Relaxed surfaces of InAsO3 (Pnma)

Miller indices refer to the conventional cell with roughly a = 6.1 Å, b = 8.0 Å, c = 5.1 Å. A slab's termination, or an adsorbate's site, needn't be the most stable one. Unless it was free, the lattice is the bulk crystal's, which may come from another functional.

A (001) slab (8 As, 8 In and 24 O atoms), relaxed in r2SCAN:
40
Lattice="6.1391 0 0 0 7.9148 0 0 0 23.9118" pbc="T T F"
O 1.336 0.624 7.316
O 1.336 3.334 7.316
O 3.447 5.936 7.357
As 0.295 1.979 7.684
As 5.224 5.936 7.653
In 2.975 0.005 8.297
In 2.975 3.953 8.297
O 5.023 4.515 8.744
O 5.023 7.357 8.744
O 3.521 1.979 9.082
O 0.344 1.979 9.581
O 1.877 4.611 10.022
O 1.877 7.262 10.022
In 6.083 0.042 10.562
In 6.083 3.915 10.562
As 2.94 5.936 10.662
As 3.141 1.979 10.836
O 4.145 0.587 11.38
O 4.145 3.37 11.38
O 5.701 5.936 11.509
O 2.632 5.936 12.403
O 1.076 0.587 12.532
O 1.076 3.37 12.532
As 0.071 1.979 13.075
As 6.009 5.936 13.25
In 3.013 0.042 13.35
In 3.013 3.915 13.35
O 4.946 4.611 13.89
O 4.946 7.262 13.89
O 3.413 1.979 14.331
O 0.451 1.979 14.83
O 1.954 4.515 15.168
O 1.954 7.357 15.168
In 6.045 0.005 15.615
In 6.045 3.953 15.615
As 3.365 1.979 16.228
As 2.154 5.936 16.259
O 4.406 0.624 16.596
O 4.406 3.334 16.596
O 0.378 5.936 16.555
